Relaxed structures: Fm-3m RbCl(100) on P-3m1 ZrS2(0001)

5 cells of RbCl(100) on 9 of ZrS2(0001), with [001] along [1-100]; the film is strained by +1.0% and −2.8% in the plane and +0.4% along its normal. The learned potential PET-MAD placed the film on the substrate, for up to three pairs of terminations. DFT then relaxed up to 6 Å on each side of the interface, with the rest of the substrate held and the rest of the film rigid, and the same atoms of each slab alone.

The interface (30 Cl, 30 Rb, 72 S and 36 Zr atoms), relaxed in r2SCAN+rVV10:
168
Lattice="0 6.3703 0 -16.5505 -3.1851 0 0 0 53.76" pbc="T T F"
S -14.713 -2.131 6.925
S -12.874 1.054 6.925
S -9.196 1.054 6.925
S -5.518 1.054 6.925
S -1.84 1.054 6.925
S -11.035 4.239 6.925
S -7.357 4.239 6.925
S -3.679 4.239 6.925
S -0.001 4.239 6.925
Zr -14.715 -0.013 8.363
Zr -11.037 -0.013 8.363
Zr -7.359 -0.012 8.363
Zr -3.682 -0.012 8.363
Zr -12.876 3.173 8.363
Zr -9.198 3.173 8.363
Zr -5.521 3.173 8.363
Zr -1.843 3.173 8.363
Zr -0.004 6.358 8.363
S -12.873 -1.066 9.797
S -9.195 -1.066 9.797
S -14.712 2.12 9.797
S -11.034 2.119 9.797
S -7.356 2.12 9.797
S -3.678 2.119 9.797
S 0 2.119 9.797
S -5.517 5.305 9.797
S -1.839 5.305 9.797
S -14.711 -2.123 12.719
S -11.034 -2.123 12.719
S -12.873 1.062 12.719
S -9.195 1.062 12.719
S -5.517 1.062 12.719
S -1.839 1.062 12.719
S -7.356 4.247 12.719
S -3.678 4.247 12.719
S 0 4.247 12.719
Zr -14.711 0 14.16
Zr -11.034 0 14.16
Zr -7.356 0 14.16
Zr -3.678 0 14.16
Zr 0 0 14.16
Zr -12.873 3.185 14.16
Zr -9.195 3.185 14.16
Zr -5.517 3.185 14.16
Zr -1.839 3.185 14.16
S -12.873 -1.062 15.6
S -9.195 -1.062 15.6
S -5.517 -1.062 15.6
S -14.711 2.123 15.6
S -11.034 2.123 15.6
S -7.356 2.123 15.6
S -3.678 2.123 15.6
S 0 2.123 15.6
S -1.839 5.309 15.6
S -14.711 -2.123 18.575
S -11.034 -2.123 18.575
S -12.873 1.062 18.575
S -9.195 1.062 18.575
S -5.517 1.062 18.575
S -1.839 1.062 18.575
S -7.356 4.247 18.575
S -3.678 4.247 18.575
S 0 4.247 18.575
Zr -14.711 0 20.016
Zr -11.034 0 20.016
Zr -7.356 0 20.016
Zr -3.678 0 20.016
Zr 0 0 20.016
Zr -12.873 3.185 20.016
Zr -9.195 3.185 20.016
Zr -5.517 3.185 20.016
Zr -1.839 3.185 20.016
S -12.873 -1.062 21.457
S -9.195 -1.062 21.457
S -5.517 -1.062 21.457
S -14.711 2.123 21.457
S -11.034 2.123 21.457
S -7.356 2.123 21.457
S -3.678 2.123 21.457
S 0 2.123 21.457
S -1.839 5.309 21.457
S -14.706 -2.127 24.407
S -11.037 -2.116 24.416
S -12.867 1.069 24.415
S -9.198 1.058 24.408
S -5.509 1.061 24.415
S -1.844 1.061 24.415
S -7.353 4.245 24.402
S -0.001 4.244 24.402
S -3.676 4.258 24.417
Zr -14.71 0 25.84
Zr -7.354 -0.001 25.84
Zr -9.194 3.186 25.841
Zr -5.517 3.186 25.85
Zr 0.001 6.369 25.839
Zr -11.032 0 25.861
Zr -3.677 -0.001 25.869
Zr -12.873 3.185 25.862
Zr -1.837 3.186 25.85
S -16.542 -1.061 27.282
S -12.873 -1.057 27.295
S -9.183 -1.064 27.295
S -5.524 -1.063 27.302
S -14.721 2.121 27.294
S -11.03 2.128 27.294
S -7.361 2.125 27.281
S -3.676 2.131 27.289
S -1.83 5.307 27.302
Rb -13.636 0.578 30.426
Rb -7.016 0.554 30.439
Rb -0.401 0.554 30.437
Cl -0.397 3.749 30.446
Rb -10.333 3.766 30.422
Cl -7.022 3.751 30.445
Rb -3.71 3.778 30.415
Cl -13.645 -2.611 30.452
Cl -10.323 0.575 30.452
Cl -3.709 0.578 30.457
Rb -13.644 -2.617 33.7
Cl -13.645 0.568 33.69
Rb -10.335 0.568 33.7
Cl -7.024 0.563 33.696
Rb -3.713 0.571 33.703
Cl -0.404 0.563 33.696
Rb -7.025 3.748 33.695
Rb -0.405 3.748 33.696
Cl -10.335 3.753 33.689
Cl -3.715 3.756 33.685
Cl -13.643 -2.62 36.975
Rb -13.643 0.565 36.975
Cl -10.332 0.565 36.975
Rb -7.022 0.565 36.975
Cl -3.712 0.565 36.975
Rb -0.402 0.565 36.975
Rb -10.332 3.75 36.975
Cl -7.022 3.75 36.975
Rb -3.712 3.75 36.975
Cl -0.402 3.75 36.975
Rb -13.643 -2.62 40.267
Cl -13.643 0.565 40.267
Rb -10.332 0.565 40.267
Cl -7.022 0.565 40.267
Rb -3.712 0.565 40.267
Cl -0.402 0.565 40.267
Cl -10.332 3.75 40.267
Rb -7.022 3.75 40.267
Cl -3.712 3.75 40.267
Rb -0.402 3.75 40.267
Cl -13.638 -2.611 43.569
Rb -13.632 0.572 43.558
Cl -10.328 0.574 43.569
Rb -7.012 0.572 43.558
Cl -3.708 0.574 43.569
Rb -0.392 0.572 43.558
Rb -10.322 3.757 43.558
Cl -7.018 3.759 43.569
Rb -3.702 3.758 43.558
Cl -0.398 3.759 43.569
Rb -13.641 -2.615 46.823
Cl -13.642 0.571 46.825
Rb -10.331 0.57 46.823
Cl -7.022 0.571 46.825
Rb -3.711 0.57 46.823
Cl -0.402 0.571 46.825
Cl -10.332 3.756 46.825
Rb -7.021 3.755 46.823
Cl -3.712 3.756 46.825
Rb -0.401 3.755 46.823

The strained slab of Fm-3m RbCl(100) alone (30 Cl and 30 Rb atoms), relaxed in r2SCAN+rVV10:
60
Lattice="0 6.3703 0 -16.5505 -3.1851 0 0 0 30.24" pbc="T T F"
Cl -13.663 -2.604 6.921
Rb -13.655 0.58 6.916
Cl -10.347 0.577 6.914
Rb -7.031 0.58 6.919
Cl -3.727 0.575 6.919
Rb -0.421 0.575 6.928
Rb -10.348 3.763 6.934
Cl -7.039 3.767 6.922
Rb -3.728 3.751 6.926
Cl -0.419 3.763 6.919
Rb -13.645 -2.616 10.185
Cl -13.643 0.568 10.176
Rb -10.329 0.571 10.18
Cl -7.026 0.571 10.177
Rb -3.711 0.57 10.185
Cl -0.406 0.573 10.181
Cl -10.337 3.759 10.183
Rb -7.019 3.757 10.187
Cl -3.712 3.755 10.18
Rb -0.396 3.758 10.182
Cl -13.643 -2.624 13.476
Rb -13.643 0.561 13.476
Cl -10.333 0.561 13.476
Rb -7.023 0.561 13.476
Cl -3.713 0.561 13.476
Rb -0.403 0.561 13.476
Rb -10.333 3.746 13.476
Cl -7.023 3.746 13.476
Rb -3.713 3.746 13.476
Cl -0.403 3.746 13.476
Rb -13.643 -2.624 16.767
Cl -13.643 0.561 16.767
Rb -10.333 0.561 16.767
Cl -7.023 0.561 16.767
Rb -3.713 0.561 16.767
Cl -0.403 0.561 16.767
Cl -10.333 3.746 16.767
Rb -7.023 3.746 16.767
Cl -3.713 3.746 16.767
Rb -0.403 3.746 16.767
Cl -13.639 -2.615 20.07
Rb -13.633 0.568 20.058
Cl -10.329 0.57 20.07
Rb -7.012 0.568 20.058
Cl -3.709 0.57 20.07
Rb -0.392 0.568 20.058
Rb -10.322 3.754 20.058
Cl -7.019 3.755 20.07
Rb -3.702 3.754 20.058
Cl -0.399 3.755 20.07
Rb -13.642 -2.619 23.324
Cl -13.643 0.567 23.326
Rb -10.332 0.566 23.324
Cl -7.023 0.567 23.326
Rb -3.712 0.566 23.324
Cl -0.403 0.567 23.326
Cl -10.333 3.752 23.326
Rb -7.022 3.751 23.324
Cl -3.713 3.752 23.326
Rb -0.402 3.751 23.324
